Relaxed structures: Fm-3m ZrC(100) on Fm-3m ZrB12(100)

5 cells of ZrC(100) on 2 of ZrB12(100), with [031] along [001]; the film is strained by −0.7% and −0.7% in the plane and +0.4% along its normal. The learned potential PET-MAD placed the film on the substrate, for up to three pairs of terminations. DFT then relaxed up to 6 Å on each side of the interface, with the rest of the substrate held and the rest of the film rigid, and the same atoms of each slab alone.

The interface (72 B, 25 C and 31 Zr atoms), relaxed in r2SCAN+rVV10:
128
Lattice="5.2242 5.2242 0 -5.2242 5.2242 0 0 0 34.56" pbc="T T F"
B -0.256 1.526 6.776
B -1.548 5.499 6.785
B 3.676 5.499 6.785
B -0.255 6.75 6.776
B -3.195 5.296 7.005
B 2.029 5.296 7.005
B -0.059 3.155 7.058
B -0.059 8.38 7.058
Zr -2.573 7.782 7.209
Zr 2.651 7.782 7.209
B -4.232 4.239 7.931
B 0.992 4.239 7.931
B -0.902 4.308 8.01
B -4.302 6.114 8.02
B 0.922 6.114 8.02
B -0.902 9.532 8.01
B -0.831 0.838 8.253
B -0.831 6.062 8.253
B -1.7 3.491 9.306
B 1.741 3.482 9.283
B -3.491 6.925 9.314
B 1.733 6.925 9.314
B -1.701 8.715 9.306
B 1.741 8.707 9.283
B -1.706 1.706 9.408
B -1.706 6.931 9.408
B -0.825 2.647 10.596
B 0.857 2.624 10.571
B -2.622 4.366 10.569
B 2.602 4.366 10.569
Zr -5.217 5.228 10.562
Zr 0.007 5.228 10.562
B -2.645 6.048 10.595
B 2.579 6.048 10.595
B 0.857 7.848 10.571
B -0.825 7.872 10.596
B -1.726 1.726 11.838
B 1.726 1.726 11.838
B -3.498 3.498 11.838
B -1.726 3.498 11.838
B 1.726 3.498 11.838
B 3.498 3.498 11.838
B -1.726 6.95 11.838
B 1.726 6.95 11.838
B -4.343 4.374 13.042
B -0.9 4.367 13.029
B 0.853 4.353 12.983
B -0.874 6.123 13.04
B -0.847 9.573 12.986
B 0.886 0.913 13.062
B 0.907 6.147 13.066
B 4.297 6.143 13.111
Zr -2.677 2.765 14.022
Zr -2.57 7.767 14.004
B 1.766 5.056 14.239
B 0.05 1.847 14.281
B 0.023 3.542 14.337
B 3.461 5.022 14.251
B -0.02 7.027 14.318
B -0.074 8.729 14.345
B -1.721 5.236 14.384
B -3.438 5.26 14.358
B 4.083 6.287 15.299
B -4.24 4.258 15.577
B 1.133 6.138 15.561
B 0.603 0.745 15.684
B 0.974 4.328 15.659
B 4.489 4.609 15.726
B -0.827 6.245 15.748
B -0.827 4.297 15.802
B 2.58 6.94 16.082
B 2.04 3.199 16.258
B -1.974 7.278 16.641
B 1.545 1.676 16.766
B -1.53 2.834 16.777
B 1.862 8.539 16.83
B 0.203 5.354 16.909
B 3.521 3.856 16.968
C -2.76 6.514 18.018
C -0.783 2.411 18.224
Zr -4.944 5.393 18.232
Zr 1.356 3.46 18.433
Zr 2.42 6.521 18.43
C 1.381 8.577 18.369
C 3.463 4.401 18.465
Zr -1.752 4.471 18.47
C 0.352 5.471 18.46
Zr -0.622 7.526 18.521
C -4.87 5.498 20.622
Zr -0.714 2.33 20.723
C 1.376 3.358 20.734
C -1.765 4.446 20.731
Zr 3.477 4.422 20.73
C 2.445 6.527 20.721
C -0.726 7.556 20.749
Zr 1.408 8.635 20.73
Zr 0.325 5.48 20.762
Zr -2.825 6.541 20.791
C -0.712 2.343 23.089
Zr 1.378 3.388 23.089
Zr -1.757 4.433 23.089
C 3.468 4.433 23.089
Zr -4.891 5.478 23.089
C 0.333 5.478 23.089
C -2.801 6.522 23.089
Zr 2.423 6.522 23.089
Zr -0.712 7.567 23.089
C 1.378 8.612 23.089
Zr -0.713 2.345 25.416
Zr 3.466 4.434 25.416
Zr 0.332 5.479 25.416
Zr -2.803 6.524 25.416
Zr 1.377 8.614 25.416
C 1.374 3.387 25.453
C -1.761 4.432 25.453
C -4.896 5.476 25.453
C 2.418 6.521 25.453
C -0.716 7.566 25.453
Zr 1.374 3.387 27.718
Zr -1.76 4.432 27.718
Zr -4.895 5.477 27.718
Zr 2.419 6.522 27.718
Zr -0.715 7.566 27.718
C -0.714 2.341 27.794
C 3.466 4.431 27.794
C 0.331 5.476 27.794
C -2.803 6.52 27.794
C 1.376 8.61 27.794

The strained slab of Fm-3m ZrC(100) alone (25 C and 25 Zr atoms), relaxed in r2SCAN+rVV10:
50
Lattice="5.2242 5.2242 0 -5.2242 5.2242 0 0 0 23.04" pbc="T T F"
C -0.721 2.325 6.85
Zr 1.369 3.37 6.88
Zr -1.765 4.415 6.88
C 3.459 4.415 6.85
Zr -4.9 5.46 6.88
C 0.324 5.459 6.85
C -2.81 6.504 6.85
Zr 2.414 6.504 6.88
Zr -0.72 7.549 6.88
C 1.369 8.594 6.85
C 1.369 3.37 9.148
C -1.765 4.415 9.148
C -4.9 5.46 9.148
C 2.414 6.504 9.148
C -0.72 7.549 9.148
Zr -0.72 2.325 9.171
Zr 3.459 4.415 9.171
Zr 0.324 5.46 9.171
Zr -2.81 6.505 9.171
Zr 1.369 8.594 9.171
C -0.72 2.325 11.521
Zr 1.369 3.37 11.521
Zr -1.765 4.415 11.521
C 3.459 4.415 11.521
Zr -4.9 5.46 11.521
C 0.325 5.46 11.521
C -2.81 6.505 11.521
Zr 2.414 6.505 11.521
Zr -0.72 7.549 11.521
C 1.369 8.594 11.521
Zr -0.722 2.327 13.848
Zr 3.458 4.416 13.848
Zr 0.323 5.461 13.848
Zr -2.811 6.506 13.848
Zr 1.368 8.596 13.848
C 1.365 3.369 13.885
C -1.77 4.414 13.885
C -4.904 5.459 13.885
C 2.41 6.504 13.885
C -0.725 7.548 13.885
C -0.722 2.323 16.226
Zr 1.366 3.369 16.15
Zr -1.769 4.414 16.15
C 3.457 4.413 16.226
Zr -4.903 5.459 16.15
C 0.323 5.458 16.226
C -2.812 6.503 16.226
Zr 2.411 6.504 16.15
Zr -0.724 7.549 16.15
C 1.367 8.592 16.226

The interface (72 B, 25 C and 31 Zr atoms), relaxed in r2SCAN+rVV10:
128
Lattice="5.2242 5.2242 0 -5.2242 5.2242 0 0 0 34.56" pbc="T T F"
B -0.99 4.23 6.717
B -4.226 6.218 6.718
B 0.999 6.218 6.718
B -0.99 9.454 6.717
B -0.59 0.591 6.787
B -4.633 4.636 6.776
B 0.591 4.636 6.776
B -0.59 5.815 6.787
B -1.958 3.268 7.565
B 3.266 3.268 7.565
B -3.261 7.184 7.561
B 1.963 7.184 7.561
B -1.579 1.582 7.769
B -3.643 3.642 7.761
B 1.581 3.642 7.761
B -1.579 6.807 7.769
B -0.846 2.639 8.976
B 0.852 2.583 8.976
B -2.592 4.377 8.977
B 2.632 4.377 8.977
B -2.642 6.074 8.975
B 2.582 6.074 8.975
B 0.852 7.808 8.976
B -0.846 7.863 8.976
Zr 0.001 5.222 9.218
Zr 0.002 10.446 9.218
B -1.714 3.511 10.238
B 3.51 3.511 10.238
B -3.506 6.939 10.241
B 1.718 6.939 10.241
B -1.737 1.74 10.251
B 1.741 3.483 10.255
B -1.737 6.964 10.251
B 1.741 8.707 10.255
B -0.886 0.886 11.454
B 0.886 0.886 11.454
B -4.338 4.338 11.454
B -0.886 4.338 11.454
B 0.886 4.338 11.454
B 4.338 4.338 11.454
B -0.886 6.111 11.454
B 0.886 6.111 11.454
Zr 2.613 2.618 12.615
Zr 2.569 7.82 12.619
B 0.077 1.815 12.677
B -3.419 5.239 12.691
B 1.756 5.186 12.72
B 3.422 5.221 12.666
B -0.071 6.988 12.718
B 0.009 8.651 12.669
B -0.009 3.485 12.76
B -1.745 5.224 12.768
B -0.875 0.927 13.828
B -4.329 4.337 13.897
B 4.291 4.306 13.872
B -4.271 6.131 13.943
B 0.866 6.125 13.926
B 0.916 4.318 14.038
B -0.861 4.387 14.119
B -0.913 6.157 14.071
B -1.758 1.845 14.936
B -3.475 3.52 15.116
B 3.449 3.457 15.117
B 1.69 6.992 15.092
B -3.485 6.852 15.341
B 1.667 3.503 15.443
B -1.677 3.607 15.45
B -1.676 6.887 15.489
Zr 5.067 5.252 15.936
Zr 0.29 5.346 16.142
B 2.766 6.152 16.107
B 0.617 2.38 16.402
B -0.783 8.176 16.435
B -1.222 2.245 16.528
B 2.805 4.478 16.462
B 0.946 8.035 16.508
B -3.002 4.168 16.617
B -2.607 5.934 16.849
C -0.203 1.977 17.736
C 3.811 3.971 17.711
C 1.741 8.393 17.988
Zr 1.742 3.128 18.447
C 0.631 5.207 18.442
Zr 2.729 6.199 18.418
Zr -1.403 4.145 18.5
C -2.497 6.248 18.452
Zr -4.463 5.188 18.625
Zr -0.399 7.221 18.555
C 2.798 6.238 20.735
C 1.729 3.109 20.752
C -1.41 4.112 20.754
C -4.561 5.189 20.771
Zr 0.696 5.174 20.809
Zr -2.452 6.246 20.811
C -0.354 7.305 20.777
Zr -0.367 2.062 20.905
Zr 3.809 4.148 20.906
Zr 1.74 8.299 20.858
C -0.361 2.055 23.158
Zr 1.729 3.099 23.158
Zr -1.406 4.144 23.158
C 3.819 4.144 23.158
Zr -4.54 5.189 23.158
C 0.684 5.189 23.158
C -2.451 6.234 23.158
Zr 2.774 6.234 23.158
Zr -0.361 7.279 23.158
C 1.729 8.324 23.158
Zr -0.362 2.056 25.485
C 1.724 3.098 25.522
C -1.41 4.143 25.522
Zr 3.817 4.146 25.485
C -4.545 5.188 25.522
Zr 0.683 5.191 25.485
Zr -2.452 6.236 25.485
C 2.769 6.233 25.522
C -0.365 7.278 25.522
Zr 1.728 8.325 25.485
Zr 1.725 3.099 27.787
Zr -1.409 4.144 27.787
Zr -4.544 5.189 27.787
Zr 2.77 6.233 27.787
Zr -0.365 7.278 27.787
C -0.363 2.053 27.863
C 3.817 4.142 27.863
C 0.682 5.187 27.863
C -2.453 6.232 27.863
C 1.727 8.322 27.863
